Relaxed structures: ScPd2In7

Films of ScPd2In7 with (100) faces were cut to different thicknesses. Each has the bulk's composition, and bare surfaces. Indices refer to the conventional cell of the ordered crystal (I4/mmm). The in-plane lattice was held at the bulk's, and all atoms relaxed.

The (100) surface of ScPd2In7 (I4/mmm), 4.5 Å film, relaxed in r2SCAN:
20
Lattice="4.5544 0 0 0 21.3224 0 0 0 15.2613" pbc="T T F"
In 0 2.391 6.224
In 0 18.931 6.224
In 2.277 0 6.381
In 0 8.581 6.418
In 0 12.741 6.418
In 0 5.447 6.576
Pd 2.277 7.132 6.584
Pd 2.277 14.191 6.584
In 0 15.876 6.576
Sc 2.277 10.661 7.006
Sc 0 0 8.255
Pd 0 3.53 8.677
In 2.277 5.215 8.685
In 2.277 16.108 8.685
Pd 0 17.793 8.677
In 2.277 2.08 8.843
In 2.277 19.242 8.843
In 0 10.661 8.88
In 2.277 8.27 9.037
In 2.277 13.052 9.037

The (100) surface of ScPd2In7 (I4/mmm), 4.5 Å film, relaxed in PBEsol:
20
Lattice="4.5231 0 0 0 21.1681 0 0 0 15.2613" pbc="T T F"
In 0 2.365 6.216
In 0 18.803 6.216
In 2.262 0 6.356
In 0 8.546 6.448
In 0 12.622 6.448
In 0 5.431 6.589
Pd 2.262 7.089 6.611
Pd 2.262 14.079 6.611
In 0 15.737 6.589
Sc 2.262 10.584 7.022
Sc 0 0 8.239
Pd 0 3.495 8.65
Pd 0 17.673 8.65
In 2.262 5.153 8.672
In 2.262 16.016 8.672
In 2.262 2.038 8.813
In 2.262 19.13 8.813
In 0 10.584 8.906
In 2.262 8.219 9.045
In 2.262 12.949 9.045

The (100) surface of ScPd2In7 (I4/mmm), 6.8 Å film, relaxed in r2SCAN:
30
Lattice="4.5544 0 0 0 21.3224 0 0 0 17.5225" pbc="T T F"
In 0 8.611 6.121
In 0 12.711 6.121
In 0 2.247 6.38
In 0 19.075 6.38
In 2.277 0 6.544
In 0 5.497 6.611
Pd 2.277 7.133 6.558
Sc 2.277 10.661 6.585
Pd 2.277 14.189 6.558
In 0 15.825 6.611
Sc 0 0 8.761
In 2.277 2.169 8.761
Pd 0 3.681 8.761
In 2.277 5.339 8.761
In 2.277 8.54 8.761
In 0 10.661 8.761
In 2.277 12.782 8.761
In 2.277 15.984 8.761
Pd 0 17.642 8.761
In 2.277 19.153 8.761
In 0 5.497 10.912
Sc 2.277 10.661 10.937
In 0 15.825 10.912
In 2.277 0 10.978
Pd 2.277 7.133 10.965
Pd 2.277 14.189 10.965
In 0 2.247 11.143
In 0 19.075 11.143
In 0 8.611 11.401
In 0 12.711 11.401

The (100) surface of ScPd2In7 (I4/mmm), 6.8 Å film, relaxed in PBEsol:
30
Lattice="4.5231 0 0 0 21.1681 0 0 0 17.5225" pbc="T T F"
In 0 8.58 6.138
In 0 12.588 6.138
In 0 2.239 6.41
In 0 18.929 6.41
In 2.262 0 6.591
In 0 5.491 6.617
Pd 2.262 7.108 6.55
Sc 2.262 10.584 6.606
Pd 2.262 14.06 6.55
In 0 15.677 6.617
Sc 0 0 8.761
In 2.262 2.18 8.761
Pd 0 3.686 8.761
In 2.262 5.335 8.761
In 2.262 8.488 8.761
In 0 10.584 8.761
In 2.262 12.68 8.761
In 2.262 15.833 8.761
Pd 0 17.482 8.761
In 2.262 18.989 8.761
In 2.262 0 10.932
In 0 5.491 10.905
Sc 2.262 10.584 10.916
In 0 15.677 10.905
Pd 2.262 7.108 10.972
Pd 2.262 14.06 10.972
In 0 2.239 11.113
In 0 18.929 11.113
In 0 8.58 11.384
In 0 12.588 11.384

The (100) surface of ScPd2In7 (I4/mmm), 9.0 Å film, relaxed in r2SCAN:
40
Lattice="4.5544 0 0 0 21.3224 0 0 0 19.7838" pbc="T T F"
In 0 8.599 6.135
In 0 12.723 6.135
In 2.277 0 6.301
In 0 2.132 6.282
In 0 19.19 6.282
In 0 5.497 6.626
Pd 2.277 7.124 6.566
Sc 2.277 10.661 6.644
Pd 2.277 14.199 6.566
In 0 15.826 6.626
In 2.277 2.122 8.626
In 2.277 19.201 8.626
Pd 0 3.633 8.699
In 0 10.661 8.74
Pd 0 17.689 8.699
In 2.277 5.293 8.786
In 2.277 8.464 8.797
In 2.277 12.858 8.797
In 2.277 16.029 8.786
Sc 0 0 8.902
Sc 2.277 10.661 10.882
In 2.277 0 11.044
In 0 2.197 10.987
In 0 5.368 10.998
In 0 15.954 10.998
In 0 19.125 10.987
Pd 2.277 7.028 11.085
Pd 2.277 14.294 11.085
In 0 8.539 11.158
In 0 12.783 11.158
Sc 0 0 13.14
Pd 0 3.537 13.218
In 2.277 5.165 13.157
In 2.277 16.158 13.157
Pd 0 17.785 13.218
In 2.277 8.529 13.502
In 0 10.661 13.482
In 2.277 12.793 13.502
In 2.277 2.062 13.648
In 2.277 19.261 13.648

The (100) surface of ScPd2In7 (I4/mmm), 9.0 Å film, relaxed in PBEsol:
40
Lattice="4.5231 0 0 0 21.1681 0 0 0 19.7838" pbc="T T F"
In 0 8.563 6.18
In 0 12.606 6.18
In 2.262 0 6.302
In 0 2.106 6.314
In 0 19.062 6.314
In 0 5.481 6.649
Pd 2.262 7.088 6.58
Pd 2.262 14.081 6.58
In 0 15.688 6.649
Sc 2.262 10.584 6.683
In 2.262 2.097 8.635
In 2.262 19.071 8.635
Pd 0 3.607 8.694
Pd 0 17.561 8.694
In 2.262 5.26 8.794
In 2.262 8.408 8.813
In 0 10.584 8.755
In 2.262 12.761 8.813
In 2.262 15.908 8.794
Sc 0 0 8.911
Sc 2.262 10.584 10.872
In 2.262 0 11.029
In 0 2.176 10.97
In 0 5.324 10.99
In 0 15.844 10.99
In 0 18.992 10.97
Pd 2.262 6.977 11.09
In 0 8.487 11.149
In 0 12.681 11.149
Pd 2.262 14.191 11.09
Sc 0 0 13.101
In 2.262 5.103 13.134
In 2.262 16.065 13.134
Pd 0 3.496 13.204
Pd 0 17.672 13.204
In 2.262 8.478 13.47
In 0 10.584 13.482
In 2.262 12.69 13.47
In 2.262 2.021 13.604
In 2.262 19.147 13.604
